Relaxed structures: P21/m ZrS3(001) on P-3m1 CaCd2P2(0001)

4 cells of ZrS3(001) on 5 of CaCd2P2(0001), with [010] along [1-100]; the film is strained by +4.0% and +1.9% in the plane and −1.5% along its normal. The learned potential PET-MAD placed the film on the substrate, for up to three pairs of terminations. DFT then relaxed up to 6 Å on each side of the interface, with the rest of the substrate held and the rest of the film rigid, and the same atoms of each slab alone.

The interface (20 Ca, 40 Cd, 40 P, 72 S and 24 Zr atoms), relaxed in r2SCAN+rVV10:
196
Lattice="0 7.4086 0 -10.6934 -3.7043 0 0 0 67.2" pbc="T T F"
Cd -8.557 -2.467 7.627
Cd -6.419 1.237 7.627
Cd -2.141 1.237 7.627
Cd -4.28 4.941 7.627
Cd -0.003 4.941 7.627
P -6.42 -1.233 8.166
P -8.559 2.472 8.166
P -4.281 2.471 8.166
P -0.004 2.471 8.166
P -2.143 6.176 8.166
Ca -8.554 0.002 9.95
Ca -4.277 0.002 9.95
Ca 0 0.002 9.95
Ca -6.416 3.706 9.95
Ca -2.138 3.706 9.95
P -8.555 -2.469 11.608
P -6.416 1.235 11.608
P -2.139 1.235 11.608
P -4.277 4.939 11.608
P 0 4.94 11.608
Cd -6.416 -1.235 12.444
Cd -8.555 2.469 12.444
Cd -4.277 2.47 12.444
Cd 0 2.47 12.444
Cd -2.139 6.174 12.444
Cd -8.555 -2.469 14.376
Cd -6.416 1.235 14.376
Cd -2.139 1.235 14.376
Cd -4.277 4.939 14.376
Cd 0 4.939 14.376
P -6.416 -1.235 15.235
P -8.555 2.469 15.235
P -4.277 2.47 15.235
P 0 2.47 15.235
P -2.139 6.174 15.235
Ca -8.555 0 16.916
Ca -4.277 0 16.916
Ca 0 0 16.916
Ca -6.416 3.704 16.916
Ca -2.139 3.704 16.916
P -8.555 -2.469 18.596
P -6.416 1.235 18.596
P -2.139 1.235 18.596
P -4.277 4.939 18.596
P 0 4.939 18.596
Cd -6.416 -1.235 19.455
Cd -8.555 2.469 19.455
Cd -4.277 2.47 19.455
Cd 0 2.47 19.455
Cd -2.139 6.174 19.455
Cd -8.555 -2.469 21.387
Cd -6.416 1.235 21.387
Cd -2.139 1.235 21.387
Cd -4.277 4.939 21.387
Cd 0 4.939 21.387
P -6.416 -1.235 22.246
P -8.555 2.469 22.246
P -4.277 2.47 22.246
P 0 2.47 22.246
P -2.139 6.174 22.246
Ca -8.555 0 23.926
Ca -4.277 0 23.926
Ca 0 0 23.926
Ca -6.416 3.704 23.926
Ca -2.139 3.704 23.926
P -8.555 -2.469 25.607
P -6.416 1.235 25.607
P -2.139 1.235 25.607
P -4.277 4.939 25.607
P 0 4.939 25.607
Cd -6.416 -1.235 26.466
Cd -8.555 2.469 26.466
Cd -4.277 2.47 26.466
Cd 0 2.47 26.466
Cd -2.139 6.174 26.466
Cd -8.555 -2.469 28.398
Cd -6.416 1.235 28.398
Cd -2.139 1.235 28.398
Cd -4.277 4.939 28.398
Cd 0 4.939 28.398
P -10.691 -1.237 29.231
P -6.417 -1.238 29.23
P -8.553 2.466 29.23
P -4.279 2.467 29.231
P -2.138 6.171 29.227
Ca -8.543 -0.002 30.929
Ca -4.285 -0.01 30.917
Ca -10.687 3.694 30.916
Ca -6.429 3.702 30.93
Ca -2.14 3.704 30.907
P -8.556 -2.472 32.646
P -10.69 1.234 32.619
P -6.414 1.233 32.648
P -2.138 1.209 32.591
P -4.279 4.939 32.622
Cd -4.254 2.462 33.248
Cd -0.021 2.462 33.243
Cd -6.42 -1.242 33.325
Cd -8.552 2.462 33.327
Cd -2.137 6.163 33.302
S -5.856 -0.937 36.138
S -9.167 2.765 36.139
S -3.842 2.776 36.137
S -0.492 2.778 36.14
S -9.111 -0.899 36.232
S -3.788 -0.911 36.199
S -5.916 2.808 36.234
S -0.542 6.496 36.195
Zr -10.175 -2.763 37.736
Zr -10.192 0.935 37.742
Zr -4.851 0.942 37.736
Zr -4.832 4.641 37.742
S -7.514 0.933 38.574
S -2.167 0.937 38.568
S -7.512 4.638 38.574
S -2.166 4.634 38.569
S -10.193 -0.921 39.578
S -4.845 -0.914 39.576
S -10.18 2.789 39.576
S -4.831 2.785 39.579
Zr -7.513 -0.92 40.421
Zr -7.513 2.785 40.421
Zr -2.167 2.785 40.421
Zr -2.167 6.489 40.421
S -8.542 -2.759 41.976
S -8.542 0.946 41.976
S -6.474 0.926 41.964
S -3.196 0.946 41.976
S -1.127 0.925 41.964
S -6.474 4.63 41.964
S -3.196 4.65 41.976
S -1.127 4.63 41.964
S -10.373 -0.93 44.976
S -7.094 -0.916 45.001
S -5.027 -0.93 44.976
S -10.373 2.775 44.976
S -7.094 2.788 45.001
S -5.027 2.775 44.976
S -1.747 2.788 45.001
S -1.747 6.493 45.001
Zr -6.052 0.929 46.54
Zr -0.705 0.929 46.54
Zr -6.052 4.633 46.54
Zr -0.705 4.633 46.54
S -8.725 -2.772 47.391
S -8.725 0.933 47.391
S -3.378 0.933 47.391
S -3.378 4.637 47.391
S -6.052 -0.922 48.382
S -6.052 2.782 48.382
S -0.705 2.782 48.382
S -0.705 6.486 48.382
Zr -8.725 -0.92 49.235
Zr -3.378 -0.92 49.235
Zr -8.725 2.785 49.235
Zr -3.378 2.785 49.235
S -9.754 -2.759 50.79
S -9.754 0.946 50.79
S -7.686 0.925 50.778
S -4.407 0.946 50.79
S -2.339 0.925 50.778
S -7.686 4.63 50.778
S -4.407 4.65 50.79
S -2.339 4.63 50.778
S -8.306 -0.916 53.814
S -6.239 -0.93 53.79
S -2.959 -0.916 53.814
S -8.306 2.788 53.814
S -6.239 2.775 53.79
S -2.959 2.788 53.814
S -0.892 2.775 53.79
S -0.892 6.479 53.79
Zr -7.264 0.929 55.353
Zr -1.917 0.929 55.353
Zr -7.264 4.633 55.353
Zr -1.917 4.634 55.353
S -9.933 -2.778 56.217
S -9.933 0.927 56.217
S -4.587 0.926 56.217
S -4.587 4.631 56.217
S -7.261 -0.924 57.187
S -7.261 2.781 57.187
S -1.914 2.781 57.187
S -1.914 6.485 57.187
Zr -9.934 -0.924 58.055
Zr -4.587 -0.924 58.055
Zr -9.934 2.78 58.055
Zr -4.587 2.78 58.055
S -8.904 -2.784 59.612
S -8.904 0.92 59.612
S -5.625 0.933 59.605
S -3.557 0.92 59.612
S -0.278 0.933 59.605
S -5.625 4.637 59.605
S -3.557 4.625 59.612
S -0.278 4.637 59.605

The strained slab of P21/m ZrS3(001) alone (72 S and 24 Zr atoms), relaxed in r2SCAN+rVV10:
96
Lattice="0 7.4086 0 -10.6934 -3.7043 0 0 0 38.4" pbc="T T F"
S -9.156 -0.93 7.491
S -5.878 -0.926 7.493
S -3.809 -0.93 7.49
S -9.156 2.775 7.49
S -5.878 2.778 7.493
S -3.809 2.774 7.49
S -0.532 2.778 7.494
S -0.532 6.483 7.494
Zr -10.189 -2.78 9.044
Zr -10.189 0.924 9.044
Zr -4.842 0.924 9.044
Zr -4.842 4.628 9.044
S -7.517 0.924 9.892
S -2.17 0.924 9.892
S -7.517 4.628 9.892
S -2.17 4.628 9.892
S -10.189 -0.928 10.887
S -4.843 -0.928 10.887
S -10.189 2.776 10.887
S -4.842 2.776 10.887
Zr -7.518 -0.929 11.735
Zr -7.518 2.775 11.735
Zr -2.171 2.776 11.735
Zr -2.171 6.48 11.735
S -8.547 -2.768 13.29
S -8.547 0.937 13.29
S -6.478 0.916 13.277
S -3.2 0.937 13.29
S -1.132 0.916 13.277
S -6.478 4.621 13.277
S -3.2 4.641 13.29
S -1.132 4.621 13.277
S -10.378 -0.939 16.29
S -7.098 -0.925 16.314
S -5.031 -0.939 16.29
S -10.378 2.766 16.29
S -7.098 2.779 16.314
S -5.031 2.766 16.29
S -1.752 2.779 16.314
S -1.752 6.484 16.314
Zr -6.056 0.92 17.853
Zr -0.71 0.92 17.853
Zr -6.056 4.624 17.853
Zr -0.71 4.624 17.853
S -8.73 -2.781 18.704
S -8.73 0.924 18.704
S -3.383 0.924 18.704
S -3.383 4.628 18.704
S -6.056 -0.931 19.695
S -6.056 2.773 19.695
S -0.71 2.773 19.695
S -0.71 6.477 19.695
Zr -8.729 -0.929 20.548
Zr -3.383 -0.929 20.548
Zr -8.729 2.776 20.548
Zr -3.383 2.776 20.548
S -9.758 -2.768 22.103
S -9.758 0.937 22.103
S -7.69 0.916 22.091
S -4.412 0.937 22.103
S -2.343 0.916 22.091
S -7.69 4.621 22.091
S -4.412 4.641 22.103
S -2.343 4.621 22.091
S -8.31 -0.925 25.128
S -6.243 -0.939 25.103
S -2.963 -0.925 25.128
S -8.31 2.779 25.128
S -6.243 2.766 25.103
S -2.963 2.779 25.128
S -0.896 2.766 25.103
S -0.896 6.47 25.103
Zr -7.268 0.92 26.667
Zr -1.921 0.92 26.667
Zr -7.268 4.624 26.667
Zr -1.921 4.624 26.667
S -9.938 -2.787 27.53
S -9.938 0.917 27.53
S -4.591 0.917 27.53
S -4.591 4.622 27.53
S -7.265 -0.933 28.501
S -7.265 2.772 28.501
S -1.918 2.772 28.501
S -1.918 6.476 28.501
Zr -9.938 -0.933 29.369
Zr -4.592 -0.933 29.369
Zr -9.938 2.771 29.369
Zr -4.592 2.771 29.369
S -8.908 -2.793 30.925
S -8.908 0.911 30.925
S -5.629 0.924 30.918
S -3.562 0.911 30.925
S -0.282 0.924 30.918
S -5.629 4.628 30.918
S -3.562 4.615 30.925
S -0.282 4.628 30.918
